Ta4V4Pd (Cm)

This crystal was modelled from Ta8Pd (I4/mmm; itself a constructed crystal) by replacing 50% of the Ta by V in an ordered pattern.

Method
Structure relaxed by r2SCAN in our DFT code. Relaxed separately: the hybrid HSE06 (our DFT code), PBEsol (our DFT code) and the machine-learned potential PET-OMat-S.

Computing times, on virtual CPUs of a shared AMD EPYC server
Method | k-points | One run
r2SCAN (our DFT code) | 10×10×10 | 2.9 min on 2 CPUs
r2SCAN (VASP) | 10×10×10 | not given
PBEsol (our DFT code) | 10×10×10 | 2.3 min on 2 CPUs
r2SCAN+SOC (our DFT code) | 10×10×10 | 2.5 min on 8 CPUs
HSE06 (our DFT code) | 10×10×10 | 2.1 min on 16 CPUs
HSE03 (our DFT code) | 10×10×10 | 2.1 min on 16 CPUs
PET-OMat-S | n/a | 1.3 s on 1 CPU
One run is the wall time to compute the 9-atom cell from scratch, at fixed geometry with those k-points, plus any analysis of its bands, orbitals and charges, which differs between methods.

HSE06 tends to make a metal's bands too wide and its moments too large, so a GGA is often nearer to measurement. The density of states is a broadened average over interpolated bands, and can be 20% or more from the value at the Fermi level itself.

Structure
The crystal is monoclinic, Cm (No. 8), with a = 13.188 Å, b = 3.209 Å, c = 9.316 Å, β = 134.7°. Its sites are Pd 2a (0.9946, 0, 0.995); Ta 2a (0.6660, 0, 0.997), 2a (0.6759, 0, 0.341), 2a (0.6738, 0, 0.678), 2a (0.9919, 0, 0.325); V 2a (0.3289, 0, 0.000), 2a (0.3390, 0, 0.662), 2a (0.3384, 0, 0.343), 2a (0.9916, 0, 0.660).

Properties
Property | Method and value
Formation energy (eV/atom) | r2SCAN gives −0.069, HSE06 gives −0.113, PBEsol gives −0.067, PET-OMat-S gives −0.054
Volume per atom (Å³) | r2SCAN gives 15.57, HSE06 gives 15.52, PBEsol gives 15.25, PET-OMat-S gives 15.83
Bulk modulus (GPa) | PET-OMat-S gives 183
Density of states within 0.4 eV of E_F (states/eV per atom) | r2SCAN gives 0.98, HSE06 gives 0.67, PBEsol gives 1.01

It has no band gap in r2SCAN, and the states at the Fermi level are mainly V d and Ta d. It has none in HSE06 or HSE03 either.

Stability
At 0 K, PET-OMat-S finds no imaginary vibration in a supercell of 18 atoms. Its r2SCAN energy of mixing from Ta8Pd and V8Pd in the I4/mmm structure is +29 meV/atom.